Relaxed structures: P-3m1 Cs2PtC2(10-10) on I-42d CuInS2(103)

4 cells of Cs2PtC2(10-10) on 2 of CuInS2(103), with [1-210] along [010]; the film is strained by −2.5% and −4.4% in the plane and +3.3% along its normal. The learned potential PET-MAD placed the film on the substrate, for up to three pairs of terminations. DFT then relaxed up to 6 Å on each side of the interface, with the rest of the substrate held and the rest of the film rigid, and the same atoms of each slab alone.

The interface (40 C, 40 Cs, 32 Cu, 32 In, 20 Pt and 64 S atoms), relaxed in r2SCAN+rVV10:
228
Lattice="5.4971 0 0 0 19.8802 0 0 0 64" pbc="T T F"
S 1.615 1.602 6.915
S 4.363 11.542 6.915
S 4.259 7.577 7.729
S 1.511 17.517 7.729
In 3.168 9.812 7.865
In 0.419 19.752 7.865
S 4.051 3.594 8.617
S 1.302 13.534 8.617
In 3.095 5.795 8.845
In 0.346 15.735 8.845
Cu 2.523 1.773 8.941
Cu 5.271 11.713 8.941
S 1.226 9.82 9.419
S 3.974 19.76 9.419
Cu 5.376 7.92 9.711
Cu 2.628 17.86 9.711
S 1.232 6.123 10.371
S 3.981 16.063 10.371
In 5.492 3.933 10.571
In 2.744 13.873 10.571
S 1.545 2.067 11.008
S 4.294 12.007 11.008
In 5.454 0.182 11.381
In 2.705 10.123 11.381
S 4.119 8.098 11.658
S 1.37 18.038 11.658
Cu 2.752 6.288 12.108
Cu 0.004 16.229 12.108
S 3.963 4.375 12.528
S 1.215 14.316 12.528
Cu 2.748 2.46 12.912
Cu 0 12.4 12.912
S 4.123 0.678 13.385
S 1.374 10.618 13.385
In 0 8.57 13.68
In 2.748 18.511 13.68
S 1.534 6.655 14.063
S 4.282 16.595 14.063
In 0 4.74 14.447
In 2.748 14.681 14.447
S 1.374 2.693 14.742
S 4.123 12.633 14.742
Cu 0 0.91 15.214
Cu 2.748 10.85 15.214
S 3.963 8.935 15.598
S 1.215 18.875 15.598
Cu 2.748 7.02 15.982
Cu 0 16.96 15.982
S 4.123 5.238 16.455
S 1.374 15.178 16.455
In 2.748 3.19 16.75
In 0 13.13 16.75
S 4.282 1.275 17.133
S 1.534 11.215 17.133
In 0 9.3 17.517
In 2.748 19.241 17.517
S 1.374 7.253 17.812
S 4.123 17.193 17.812
Cu 0 5.47 18.284
Cu 2.748 15.41 18.284
S 1.215 3.555 18.668
S 3.963 13.495 18.668
Cu 0 1.64 19.052
Cu 2.748 11.58 19.052
S 4.123 9.798 19.525
S 1.374 19.738 19.525
In 2.748 7.75 19.819
In 0 17.69 19.819
S 4.282 5.835 20.203
S 1.534 15.775 20.203
In 2.748 3.92 20.587
In 0 13.86 20.587
S 4.123 1.873 20.881
S 1.374 11.813 20.881
Cu 2.748 0.09 21.354
Cu 0 10.03 21.354
S 1.215 8.115 21.738
S 3.963 18.055 21.738
Cu 0 6.2 22.122
Cu 2.748 16.14 22.122
S 1.374 4.418 22.595
S 4.123 14.358 22.595
In 0 2.37 22.889
In 2.748 12.31 22.889
S 1.534 0.455 23.273
S 4.282 10.395 23.273
In 2.748 8.48 23.657
In 0 18.42 23.657
S 4.123 6.433 23.951
S 1.374 16.373 23.951
Cu 2.748 4.65 24.424
Cu 0 14.59 24.424
S 3.963 2.735 24.808
S 1.215 12.675 24.808
Cu 2.748 0.82 25.192
Cu 0 10.76 25.192
S 1.374 8.978 25.665
S 4.123 18.918 25.665
In 5.491 6.927 25.988
In 2.722 16.882 26.023
S 1.519 5.002 26.337
S 4.303 14.972 26.362
In 5.463 3.123 26.74
In 2.774 13.056 26.713
S 1.347 1.073 26.996
S 4.159 11.02 27.02
Cu 2.823 9.214 27.466
Cu 0.05 19.111 27.5
S 3.851 7.206 27.782
S 1.198 17.193 27.933
Cu 2.434 5.448 28.443
Cu 5.363 15.346 28.413
S 4.037 3.677 28.709
S 1.448 13.586 28.765
In 2.726 1.554 29.039
In 0.095 11.505 29.035
S 1.471 9.472 29.298
S 4.074 19.362 29.273
Cu 0.484 3.889 29.93
In 4.994 7.798 29.971
Cu 3.341 13.639 30.052
Cu 0.051 0.724 30.154
In 2.409 17.403 30.243
S 1.215 5.943 30.306
Cu 3.356 9.923 30.327
S 4.267 15.622 30.368
S 1.374 2.123 31.044
S 4.213 11.814 31.068
Cs 3.653 4.572 32.269
Cs 0.929 14.143 32.667
Cs 0.992 9.495 32.964
Cs 5.143 18.837 32.98
C 3.753 9.88 34.983
C 3.868 11.136 34.957
C 2.861 1.128 35.128
Pt 3.447 8.013 35.105
Pt 3.651 13.012 35.105
C 2.666 16.003 35.13
Pt 2.452 17.887 35.079
C 2.604 19.776 35.051
C 3.098 14.819 35.187
C 3.168 6.147 35.274
Pt 3.007 3.005 35.371
C 3.093 4.899 35.437
Cs 0.928 11.231 36.642
Cs 0.185 1.333 36.68
Cs 0.421 6.086 36.709
Cs 0.009 16.194 36.753
Cs 3.221 8.846 38.449
Cs 3.035 18.975 38.411
Cs 3.102 13.91 38.498
Cs 3.119 3.983 38.608
C 0.576 0.545 40.16
Pt 0.44 2.42 40.186
C 0.318 4.296 40.207
C 0.576 5.515 40.16
Pt 0.44 7.39 40.186
C 0.318 9.266 40.207
C 0.576 10.485 40.16
Pt 0.44 12.36 40.186
C 0.318 14.236 40.207
C 0.576 15.455 40.16
Pt 0.44 17.33 40.186
C 0.318 19.206 40.207
Cs 3.231 1.012 41.884
Cs 3.231 5.982 41.884
Cs 3.231 10.952 41.884
Cs 3.231 15.922 41.884
Cs 0.412 3.806 43.535
Cs 0.412 8.776 43.535
Cs 0.412 13.746 43.535
Cs 0.412 18.716 43.535
C 3.325 0.545 45.205
Pt 3.189 2.42 45.231
C 3.325 5.515 45.205
Pt 3.189 7.39 45.231
C 3.325 10.485 45.205
Pt 3.189 12.36 45.231
C 3.325 15.455 45.205
Pt 3.189 17.33 45.231
C 3.066 4.296 45.252
C 3.066 9.266 45.252
C 3.066 14.236 45.252
C 3.066 19.206 45.252
Cs 0.483 1.012 46.929
Cs 0.483 5.982 46.929
Cs 0.483 10.952 46.929
Cs 0.483 15.922 46.929
Cs 3.161 3.806 48.58
Cs 3.161 8.776 48.58
Cs 3.161 13.746 48.58
Cs 3.161 18.716 48.58
C 0.576 0.545 50.25
Pt 0.44 2.42 50.276
C 0.318 4.296 50.297
C 0.576 5.515 50.25
Pt 0.44 7.39 50.276
C 0.318 9.266 50.297
C 0.576 10.485 50.25
Pt 0.44 12.36 50.276
C 0.318 14.236 50.297
C 0.576 15.455 50.25
Pt 0.44 17.33 50.276
C 0.318 19.206 50.297
Cs 3.231 1.012 51.974
Cs 3.231 5.982 51.974
Cs 3.231 10.952 51.974
Cs 3.231 15.922 51.974
Cs 0.485 3.71 53.582
Cs 0.485 8.68 53.582
Cs 0.485 13.65 53.582
Cs 0.485 18.62 53.582
C 3.213 0.597 55.27
C 3.225 4.324 55.346
C 3.213 5.567 55.27
C 3.225 9.294 55.346
C 3.213 10.537 55.27
C 3.225 14.264 55.346
C 3.213 15.508 55.27
C 3.225 19.235 55.346
Pt 3.215 2.462 55.36
Pt 3.215 7.432 55.36
Pt 3.215 12.402 55.36
Pt 3.215 17.372 55.36
Cs 0.47 0.522 57.023
Cs 0.47 5.492 57.023
Cs 0.47 10.462 57.023
Cs 0.47 15.432 57.023

The strained slab of P-3m1 Cs2PtC2(10-10) alone (40 C, 40 Cs and 20 Pt atoms), relaxed in r2SCAN+rVV10:
100
Lattice="5.4971 0 0 0 19.8802 0 0 0 38.4" pbc="T T F"
Cs 0.942 3.937 7.49
Cs 5.241 8.905 7.497
Cs 0.957 13.873 7.488
Cs 5.22 18.847 7.494
Pt 3.092 1.537 9.064
C 3.64 3.394 9.1
C 3.614 4.652 9.084
Pt 3.077 6.509 9.066
C 2.538 8.369 9.109
C 2.571 9.626 9.09
Pt 3.115 11.481 9.063
C 3.658 13.339 9.098
C 3.625 14.597 9.08
Pt 3.072 16.449 9.063
C 2.52 18.305 9.107
C 2.548 19.563 9.089
Cs 0.307 1.26 10.887
Cs 0.371 6.224 10.886
Cs 0.324 11.195 10.888
Cs 0.368 16.169 10.886
Cs 3.114 3.87 12.386
Cs 3.085 8.84 12.386
Cs 3.116 13.812 12.382
Cs 3.081 18.781 12.384
C 0.562 0.513 14.121
Pt 0.427 2.389 14.147
C 0.562 5.484 14.121
Pt 0.427 7.359 14.147
C 0.562 10.454 14.121
Pt 0.427 12.329 14.147
C 0.562 15.424 14.121
Pt 0.427 17.299 14.147
C 0.304 4.265 14.168
C 0.304 9.235 14.168
C 0.304 14.205 14.168
C 0.304 19.175 14.168
Cs 3.218 0.981 15.845
Cs 3.218 5.951 15.845
Cs 3.218 10.921 15.845
Cs 3.218 15.891 15.845
Cs 0.399 3.775 17.497
Cs 0.399 8.745 17.497
Cs 0.399 13.715 17.497
Cs 0.399 18.685 17.497
C 3.311 0.513 19.166
Pt 3.175 2.389 19.192
C 3.053 4.265 19.213
C 3.311 5.484 19.166
Pt 3.175 7.359 19.192
C 3.053 9.235 19.213
C 3.311 10.454 19.166
Pt 3.175 12.329 19.192
C 3.053 14.205 19.213
C 3.311 15.424 19.166
Pt 3.175 17.299 19.192
C 3.053 19.175 19.213
Cs 0.469 0.981 20.89
Cs 0.469 5.951 20.89
Cs 0.469 10.921 20.89
Cs 0.469 15.891 20.89
Cs 3.147 3.775 22.541
Cs 3.147 8.745 22.541
Cs 3.147 13.715 22.541
Cs 3.147 18.685 22.541
C 0.562 0.513 24.211
Pt 0.427 2.389 24.237
C 0.562 5.484 24.211
Pt 0.427 7.359 24.237
C 0.562 10.454 24.211
Pt 0.427 12.329 24.237
C 0.562 15.424 24.211
Pt 0.427 17.299 24.237
C 0.304 4.265 24.258
C 0.304 9.235 24.258
C 0.304 14.205 24.258
C 0.304 19.175 24.258
Cs 3.218 0.981 25.935
Cs 3.218 5.951 25.935
Cs 3.218 10.921 25.935
Cs 3.218 15.891 25.935
Cs 0.472 3.678 27.544
Cs 0.472 8.649 27.544
Cs 0.472 13.618 27.544
Cs 0.472 18.589 27.544
C 3.199 0.566 29.232
C 3.199 5.536 29.232
C 3.199 10.506 29.232
C 3.199 15.476 29.232
Pt 3.201 2.43 29.321
C 3.212 4.293 29.308
Pt 3.201 7.4 29.321
C 3.212 9.263 29.308
Pt 3.201 12.371 29.321
C 3.212 14.233 29.308
Pt 3.201 17.341 29.321
C 3.212 19.203 29.308
Cs 0.456 0.491 30.984
Cs 0.456 5.461 30.984
Cs 0.456 10.431 30.984
Cs 0.456 15.401 30.984

The interface (40 C, 40 Cs, 32 Cu, 32 In, 20 Pt and 64 S atoms), relaxed in r2SCAN+rVV10:
228
Lattice="5.4971 0 0 0 19.8802 0 0 0 64" pbc="T T F"
S 1.48 9.697 6.817
S 4.228 19.637 6.817
Cu 2.813 1.105 7.601
S 1.555 6.146 7.59
Cu 0.065 11.045 7.601
S 4.303 16.087 7.59
Cu 0.409 8.055 7.937
Cu 3.158 17.995 7.937
In 0.388 4.387 8.618
In 3.136 14.327 8.618
S 1.416 2.138 8.818
S 4.165 12.078 8.818
In 5.398 0.118 8.914
In 2.65 10.058 8.914
S 4.122 8.059 9.32
S 1.374 17.999 9.32
Cu 2.554 6.288 9.626
Cu 5.303 16.228 9.626
S 3.955 4.421 10.158
S 1.206 14.361 10.158
Cu 2.846 2.458 10.623
Cu 0.097 12.398 10.623
S 4.157 0.634 11.043
S 1.408 10.574 11.043
In 5.477 8.569 11.325
In 2.728 18.509 11.325
S 1.538 6.65 11.693
S 4.286 16.59 11.693
In 0 4.74 12.108
In 2.748 14.681 12.108
S 1.374 2.693 12.403
S 4.123 12.633 12.403
Cu 0 0.91 12.876
Cu 2.748 10.85 12.876
S 3.963 8.935 13.259
S 1.215 18.875 13.259
Cu 2.748 7.02 13.643
Cu 0 16.96 13.643
S 4.123 5.238 14.116
S 1.374 15.178 14.116
In 2.748 3.19 14.411
In 0 13.13 14.411
S 4.282 1.275 14.794
S 1.534 11.215 14.794
In 0 9.3 15.178
In 2.748 19.241 15.178
S 1.374 7.253 15.473
S 4.123 17.193 15.473
Cu 0 5.47 15.945
Cu 2.748 15.41 15.945
S 1.215 3.555 16.329
S 3.963 13.495 16.329
Cu 0 1.64 16.713
Cu 2.748 11.58 16.713
S 4.123 9.798 17.186
S 1.374 19.738 17.186
In 2.748 7.75 17.48
In 0 17.69 17.48
S 4.282 5.835 17.864
S 1.534 15.775 17.864
In 2.748 3.92 18.248
In 0 13.86 18.248
S 4.123 1.873 18.543
S 1.374 11.813 18.543
Cu 2.748 0.09 19.015
Cu 0 10.03 19.015
S 1.215 8.115 19.399
S 3.963 18.055 19.399
Cu 0 6.2 19.783
Cu 2.748 16.14 19.783
S 1.374 4.418 20.256
S 4.123 14.358 20.256
In 0 2.37 20.55
In 2.748 12.31 20.55
S 1.534 0.455 20.934
S 4.282 10.395 20.934
In 2.748 8.48 21.318
In 0 18.42 21.318
S 4.123 6.433 21.612
S 1.374 16.373 21.612
Cu 2.748 4.65 22.085
Cu 0 14.59 22.085
S 3.963 2.735 22.469
S 1.215 12.675 22.469
Cu 2.748 0.82 22.853
Cu 0 10.76 22.853
S 1.374 8.978 23.326
S 4.123 18.918 23.326
In 0 6.93 23.62
In 2.748 16.87 23.62
S 1.534 5.015 24.004
S 4.282 14.955 24.004
In 0 3.1 24.388
In 2.748 13.04 24.388
S 1.374 1.053 24.682
S 4.123 10.993 24.682
Cu 2.748 9.21 25.155
Cu 0 19.15 25.155
S 3.988 7.313 25.535
S 1.233 17.246 25.565
Cu 2.759 5.412 25.959
Cu 0.009 15.322 25.956
S 4.188 3.63 26.429
S 1.359 13.493 26.404
In 2.739 1.645 26.641
In 0.016 11.385 26.635
S 1.536 9.524 27.119
S 4.362 19.641 27.102
In 2.801 17.798 27.441
In 5.43 7.541 27.591
S 3.945 15.548 27.656
S 1.45 5.623 27.797
Cu 0.052 3.887 28.334
Cu 2.711 13.688 28.288
S 4.028 11.819 28.595
S 1.368 1.907 28.694
In 0.395 15.827 29.041
Cu 2.55 9.893 29.148
Cu 5.44 0.061 29.17
S 1.331 18.031 29.42
S 4.071 8.165 29.489
In 3.509 2.131 29.997
In 0.549 11.713 29.953
S 4.35 4.355 30.223
S 1.506 14.063 30.23
In 2.365 6.231 30.271
S 4.405 0.288 31.187
S 1.921 10.389 31.299
Cs 5.357 8.053 32.744
Cs 0.77 3.194 32.866
Cs 1.656 18.639 32.946
Cs 1.713 13.083 33.519
C 3.234 4.134 35.049
C 2.949 5.362 34.977
C 4.038 0.429 35.246
Pt 3.689 2.296 35.195
Pt 3.007 7.248 35.187
C 4.36 15.257 35.191
Pt 4.295 17.16 35.209
C 4.435 14.006 35.336
C 4.174 19.055 35.25
C 3.523 9.063 35.367
C 3.977 10.238 35.42
Pt 4.33 12.108 35.453
Cs 0.386 5.482 36.633
Cs 1.221 0.478 36.82
Cs 1.509 15.484 36.81
Cs 1.209 10.328 36.967
Cs 3.75 3.146 38.581
Cs 3.815 8.139 38.593
Cs 3.925 13.159 38.64
Cs 3.918 18.14 38.578
Pt 1.171 1.633 40.295
C 1.048 3.509 40.316
C 1.306 4.728 40.27
Pt 1.171 6.603 40.295
C 1.048 8.479 40.316
C 1.306 9.698 40.27
Pt 1.171 11.573 40.295
C 1.048 13.449 40.316
C 1.306 14.668 40.27
Pt 1.171 16.543 40.295
C 1.048 18.419 40.316
C 1.306 19.638 40.27
Cs 3.961 0.225 41.994
Cs 3.961 5.195 41.994
Cs 3.961 10.165 41.994
Cs 3.961 15.135 41.994
Cs 1.142 3.019 43.645
Cs 1.142 7.989 43.645
Cs 1.142 12.959 43.645
Cs 1.142 17.929 43.645
Pt 3.919 1.633 45.34
C 4.055 4.728 45.315
Pt 3.919 6.603 45.34
C 4.055 9.698 45.315
Pt 3.919 11.573 45.34
C 4.055 14.668 45.315
Pt 3.919 16.543 45.34
C 4.055 19.638 45.315
C 3.797 3.509 45.361
C 3.797 8.479 45.361
C 3.797 13.449 45.361
C 3.797 18.419 45.361
Cs 1.213 0.225 47.039
Cs 1.213 5.195 47.039
Cs 1.213 10.165 47.039
Cs 1.213 15.135 47.039
Cs 3.891 3.019 48.69
Cs 3.891 7.989 48.69
Cs 3.891 12.959 48.69
Cs 3.891 17.929 48.69
Pt 1.171 1.633 50.385
C 1.048 3.509 50.406
C 1.306 4.728 50.36
Pt 1.171 6.603 50.385
C 1.048 8.479 50.406
C 1.306 9.698 50.36
Pt 1.171 11.573 50.385
C 1.048 13.449 50.406
C 1.306 14.668 50.36
Pt 1.171 16.543 50.385
C 1.048 18.419 50.406
C 1.306 19.638 50.36
Cs 3.961 0.225 52.084
Cs 3.961 5.195 52.084
Cs 3.961 10.165 52.084
Cs 3.961 15.135 52.084
Cs 1.216 2.923 53.692
Cs 1.216 7.893 53.692
Cs 1.216 12.863 53.692
Cs 1.216 17.833 53.692
C 3.943 4.78 55.38
C 3.943 9.751 55.38
C 3.943 14.721 55.38
C 3.943 19.691 55.38
Pt 3.945 1.675 55.47
C 3.955 3.537 55.456
Pt 3.945 6.645 55.47
C 3.955 8.508 55.456
Pt 3.945 11.615 55.47
C 3.955 13.478 55.456
Pt 3.945 16.585 55.47
C 3.955 18.448 55.456
Cs 1.2 4.706 57.133
Cs 1.2 9.676 57.133
Cs 1.2 14.646 57.133
Cs 1.2 19.616 57.133
